Relaxed surfaces of Ir6B3Sn2Ga (P-62m)

Miller indices refer to the conventional cell with roughly a = 5.6 Å, c = 13.1 Å. A slab's termination, or an adsorbate's site, needn't be the most stable one. Unless it was free, the lattice is the bulk crystal's, which may come from another functional.

A (0001) slab (12 B, 4 Ga, 24 Ir and 8 Sn atoms), relaxed in r2SCAN:
48
Lattice="5.5614 0 0 0 9.6326 0 0 0 27.455" pbc="T T F"
Sn 0.012 6.38 7.152
Sn 2.793 8.069 7.152
Sn 5.547 0.176 8.8
Sn 2.766 4.64 8.8
Ir 5.324 4.849 9.428
Ir 1.638 6.921 9.419
Ir 4.419 7.528 9.419
Ir 2.543 9.6 9.428
Ir 4.136 2.313 9.466
Ir 1.355 2.503 9.466
B 2.721 1.577 10.739
B 5.501 3.24 10.739
B 0.044 6.43 10.76
B 2.825 8.019 10.76
Ga 0.012 0.004 12.193
Ga 2.792 4.812 12.193
Ir 2.499 0 12.3
Ir 4.31 2.161 12.297
Ir 1.53 2.656 12.297
Ir 5.28 4.816 12.3
Ir 1.558 6.962 12.293
Ir 4.339 7.487 12.293
B 2.786 1.613 13.717
B 0.005 3.203 13.717
B 0.005 6.43 13.738
B 2.786 8.019 13.738
Ir 2.499 0 15.155
Ir 4.339 2.146 15.162
Ir 1.558 2.671 15.162
Ir 5.28 4.817 15.155
Ir 1.53 6.977 15.158
Ir 4.31 7.472 15.158
Ga 2.792 4.821 15.262
Ga 0.012 9.628 15.262
B 2.825 1.613 16.695
B 0.044 3.203 16.695
B 5.501 6.393 16.716
B 2.721 8.056 16.716
Ir 2.543 0.032 18.027
Ir 4.419 2.104 18.036
Ir 1.638 2.712 18.036
Ir 5.324 4.784 18.027
Ir 1.355 7.129 17.989
Ir 4.136 7.32 17.989
Sn 2.766 4.992 18.655
Sn 5.547 9.457 18.655
Sn 2.793 1.564 20.303
Sn 0.012 3.253 20.303

A (0001) slab with H added as an adsorbate (24 B, 8 Ga, 1 H, 48 Ir and 16 Sn atoms), relaxed in r2SCAN with the first 52 atoms held:
97
Lattice="5.5614 9.6326 0 -5.5614 9.6326 0 0 0 27.455" pbc="T T F"
Sn 0.012 6.38 5.902
Sn -2.768 8.069 5.902
Sn 2.793 8.069 5.902
Sn 0.012 16.012 5.902
Sn -0.015 0.176 7.55
Sn -0.015 9.809 7.55
Sn -2.796 14.273 7.55
Sn 2.766 14.273 7.55
Ir 1.355 2.503 8.216
Ir -0.237 4.849 8.178
Ir -3.923 6.921 8.169
Ir 1.638 6.921 8.169
Ir -1.143 7.528 8.169
Ir -3.018 9.6 8.178
Ir 2.543 9.6 8.178
Ir -1.425 11.946 8.216
Ir 4.136 11.946 8.216
Ir 1.355 12.136 8.216
Ir -0.237 14.481 8.178
Ir -1.143 17.161 8.169
B -0.06 3.24 9.489
B 0.044 6.43 9.51
B -2.737 8.019 9.51
B 2.825 8.019 9.51
B -2.841 11.209 9.489
B 2.721 11.209 9.489
B -0.06 12.872 9.489
B 0.044 16.062 9.51
Ga -2.769 4.812 10.943
Ga -5.55 9.637 10.943
Ga 0.012 9.637 10.943
Ga -2.769 14.445 10.943
Ir 1.53 2.656 11.047
Ir -4.003 6.962 11.043
Ir 1.558 6.962 11.043
Ir -1.222 7.487 11.043
Ir -1.251 11.793 11.047
Ir 4.31 11.793 11.047
Ir 1.53 12.288 11.047
Ir -1.222 17.12 11.043
Ir -0.282 4.816 11.05
Ir -3.062 9.633 11.05
Ir 2.499 9.633 11.05
Ir -0.282 14.449 11.05
B 0.005 3.203 12.467
B 0.005 6.43 12.488
B -2.776 8.019 12.488
B 2.786 8.019 12.488
B -2.776 11.246 12.467
B 2.786 11.246 12.467
B 0.005 12.836 12.467
B 0.005 16.062 12.488
Ir -1.224 2.151 13.913
Ir -0.276 4.819 13.906
Ir 1.534 6.982 13.903
Ir -1.248 7.474 13.909
Ir -3.07 9.625 13.898
Ir 2.499 9.639 13.901
Ir -1.222 11.772 13.901
Ir -4.002 12.3 13.905
Ir 1.559 12.308 13.916
Ir -0.29 14.443 13.923
Ir 1.534 16.596 13.924
Ir -1.245 17.105 13.905
Ga -2.761 4.817 14.004
Ga -5.556 9.631 13.994
Ga 0.014 9.628 13.998
Ga -2.775 14.454 13.999
B 0.053 3.194 15.439
B -2.74 11.224 15.43
B 0.05 12.829 15.446
B -0.052 6.403 15.462
B -2.834 8.029 15.464
B 2.72 8.089 15.456
B 2.816 11.272 15.455
B -0.051 16.026 15.456
Ir 1.362 7.167 16.731
Ir -1.417 7.313 16.745
Ir 4.125 7.348 16.721
Ir -1.151 2.136 16.794
Ir -0.145 4.79 16.774
Ir -3.026 9.631 16.764
Ir 2.544 9.693 16.783
Ir -1.158 11.737 16.77
Ir -3.926 12.298 16.777
Ir 1.624 12.379 16.814
Ir -0.321 14.429 16.827
Ir 1.349 16.716 16.792
Sn -2.675 4.952 17.373
Sn 2.686 4.987 17.399
Sn -0.014 9.47 17.383
Sn -0.02 19.114 17.369
H 0.432 15.485 17.95
Sn -2.789 11.152 19.046
Sn 0.038 3.238 19.068
Sn 2.818 11.181 19.072
Sn -0.031 12.826 19.059

A (0001) slab with S added as an adsorbate (24 B, 8 Ga, 48 Ir, 1 S and 16 Sn atoms), relaxed in r2SCAN with the first 52 atoms held:
97
Lattice="5.5614 9.6326 0 -5.5614 9.6326 0 0 0 27.455" pbc="T T F"
Sn 0.012 6.38 5.902
Sn -2.768 8.069 5.902
Sn 2.793 8.069 5.902
Sn 0.012 16.012 5.902
Sn -0.015 0.176 7.55
Sn -0.015 9.809 7.55
Sn -2.796 14.273 7.55
Sn 2.766 14.273 7.55
Ir 1.355 2.503 8.216
Ir -0.237 4.849 8.178
Ir -3.923 6.921 8.169
Ir 1.638 6.921 8.169
Ir -1.143 7.528 8.169
Ir -3.018 9.6 8.178
Ir 2.543 9.6 8.178
Ir -1.425 11.946 8.216
Ir 4.136 11.946 8.216
Ir 1.355 12.136 8.216
Ir -0.237 14.481 8.178
Ir -1.143 17.161 8.169
B -0.06 3.24 9.489
B 0.044 6.43 9.51
B -2.737 8.019 9.51
B 2.825 8.019 9.51
B -2.841 11.209 9.489
B 2.721 11.209 9.489
B -0.06 12.872 9.489
B 0.044 16.062 9.51
Ga -2.769 4.812 10.943
Ga -5.55 9.637 10.943
Ga 0.012 9.637 10.943
Ga -2.769 14.445 10.943
Ir 1.53 2.656 11.047
Ir -4.003 6.962 11.043
Ir 1.558 6.962 11.043
Ir -1.222 7.487 11.043
Ir -1.251 11.793 11.047
Ir 4.31 11.793 11.047
Ir 1.53 12.288 11.047
Ir -1.222 17.12 11.043
Ir -0.282 4.816 11.05
Ir -3.062 9.633 11.05
Ir 2.499 9.633 11.05
Ir -0.282 14.449 11.05
B 0.005 3.203 12.467
B 0.005 6.43 12.488
B -2.776 8.019 12.488
B 2.786 8.019 12.488
B -2.776 11.246 12.467
B 2.786 11.246 12.467
B 0.005 12.836 12.467
B 0.005 16.062 12.488
Ir -1.233 2.164 13.904
Ir -0.29 4.832 13.906
Ir 1.537 6.975 13.902
Ir -1.236 7.494 13.921
Ir -3.1 9.644 13.933
Ir 2.508 9.629 13.906
Ir -1.238 11.768 13.92
Ir -4.014 12.308 13.906
Ir 1.541 12.289 13.907
Ir -0.299 14.438 13.903
Ir 1.525 16.594 13.915
Ir -1.245 17.095 13.904
Ga 2.783 4.82 14
Ga 0.02 9.637 13.997
Ga 5.542 9.633 13.977
Ga 2.782 14.443 13.968
B 0.036 3.248 15.436
B -2.802 8.044 15.391
B 2.818 11.249 15.428
B -0.004 12.815 15.445
B -0.076 6.438 15.466
B 2.774 8.031 15.455
B -2.755 11.239 15.455
B 0.024 15.987 15.469
Ir 1.418 7.128 16.723
Ir 4.207 7.29 16.735
Ir -1.189 2.2 16.771
Ir -0.206 4.838 16.794
Ir -4.069 7.053 16.755
Ir -1.364 7.486 16.785
Ir 2.644 9.648 16.77
Ir -1.197 11.712 16.829
Ir -3.97 12.319 16.787
Ir 1.568 12.268 16.779
Ir -0.28 14.375 16.782
Ir -3.115 9.622 16.85
Sn -2.761 4.855 17.257
Sn 5.434 9.52 17.312
Sn 2.749 4.964 17.394
Sn 0.127 9.55 17.384
S -2.807 7.975 18.609
Sn -0.05 3.296 19.074
Sn 2.787 11.198 19.067
Sn -2.799 11.312 19.087
Sn 0.059 12.954 19.084

A (0001) slab with S added as an adsorbate (24 B, 8 Ga, 48 Ir, 1 S and 16 Sn atoms), relaxed in r2SCAN with the first 52 atoms held:
97
Lattice="5.5614 9.6326 0 -5.5614 9.6326 0 0 0 27.455" pbc="T T F"
Sn 0.012 6.38 5.902
Sn -2.768 8.069 5.902
Sn 2.793 8.069 5.902
Sn 0.012 16.012 5.902
Sn -0.015 0.176 7.55
Sn -0.015 9.809 7.55
Sn -2.796 14.273 7.55
Sn 2.766 14.273 7.55
Ir 1.355 2.503 8.216
Ir -0.237 4.849 8.178
Ir -3.923 6.921 8.169
Ir 1.638 6.921 8.169
Ir -1.143 7.528 8.169
Ir -3.018 9.6 8.178
Ir 2.543 9.6 8.178
Ir -1.425 11.946 8.216
Ir 4.136 11.946 8.216
Ir 1.355 12.136 8.216
Ir -0.237 14.481 8.178
Ir -1.143 17.161 8.169
B -0.06 3.24 9.489
B 0.044 6.43 9.51
B -2.737 8.019 9.51
B 2.825 8.019 9.51
B -2.841 11.209 9.489
B 2.721 11.209 9.489
B -0.06 12.872 9.489
B 0.044 16.062 9.51
Ga -2.769 4.812 10.943
Ga -5.55 9.637 10.943
Ga 0.012 9.637 10.943
Ga -2.769 14.445 10.943
Ir 1.53 2.656 11.047
Ir -4.003 6.962 11.043
Ir 1.558 6.962 11.043
Ir -1.222 7.487 11.043
Ir -1.251 11.793 11.047
Ir 4.31 11.793 11.047
Ir 1.53 12.288 11.047
Ir -1.222 17.12 11.043
Ir -0.282 4.816 11.05
Ir -3.062 9.633 11.05
Ir 2.499 9.633 11.05
Ir -0.282 14.449 11.05
B 0.005 3.203 12.467
B 0.005 6.43 12.488
B -2.776 8.019 12.488
B 2.786 8.019 12.488
B -2.776 11.246 12.467
B 2.786 11.246 12.467
B 0.005 12.836 12.467
B 0.005 16.062 12.488
Ir -1.227 2.14 13.906
Ir -0.286 4.807 13.906
Ir -4.029 6.978 13.903
Ir 1.519 6.984 13.915
Ir -1.25 7.46 13.901
Ir 4.324 7.503 13.931
Ir -3.047 9.631 13.91
Ir 2.482 9.637 13.891
Ir -1.225 11.787 13.921
Ir -4.009 12.288 13.918
Ir 1.554 12.317 13.906
Ir -0.296 14.464 13.902
Ga -2.772 4.829 14.026
Ga 2.775 4.826 13.994
Ga -5.533 9.643 14.021
Ga -0.002 9.627 14.013
B 0.021 3.172 15.442
B 2.762 8.043 15.428
B 2.795 11.255 15.421
B 0.027 12.856 15.439
B 0.012 6.343 15.466
B -2.803 8.039 15.451
B -2.727 11.244 15.457
B -0.095 16.084 15.467
Ir 1.444 7.099 16.75
Ir -1.38 7.277 16.717
Ir 2.456 9.684 16.734
Ir 1.396 16.762 16.722
Ir -1.18 2.06 16.781
Ir -0.257 4.731 16.777
Ir 4.155 7.412 16.831
Ir -2.928 9.633 16.789
Ir -1.157 11.793 16.813
Ir -3.989 12.237 16.816
Ir 1.621 12.367 16.772
Ir -0.203 14.463 16.763
Sn -2.771 14.446 17.301
Sn -2.787 4.989 17.446
Sn -5.476 9.495 17.432
Sn -0.077 9.466 17.4
S 2.825 6.896 18.731
Sn 2.717 11.179 19.017
Sn -0.046 3.224 19.068
Sn -2.757 11.174 19.098
Sn 0.042 12.932 19.072
